Relaxed crystal structures

Sc2SeS (R3m), relaxed in r2SCAN:
{"group": "R3m", "cell": {"a": 3.685, "c": 19.399}, "sites": [["Sc", "3a", 0, 0, 0], ["Sc", "3a", 0, 0, 0.1853], ["Se", "3a", 0, 0, 0.4241], ["S", "3a", 0, 0, 0.5951]]}

Tm2Sc3S6 (C2/m), relaxed in r2SCAN:
{"group": "C2/m", "cell": {"a": 6.452, "b": 11.149, "c": 6.517, "beta": 109.27}, "sites": [["Tm", "4g", 0, 0.1661, 0], ["Sc", "2c", 0, 0, 0.5], ["Sc", "4h", 0, 0.3371, 0.5], ["S", "4i", 0.2541, 0, 0.2555], ["S", "8j", 0.2467, 0.1666, 0.74]]}
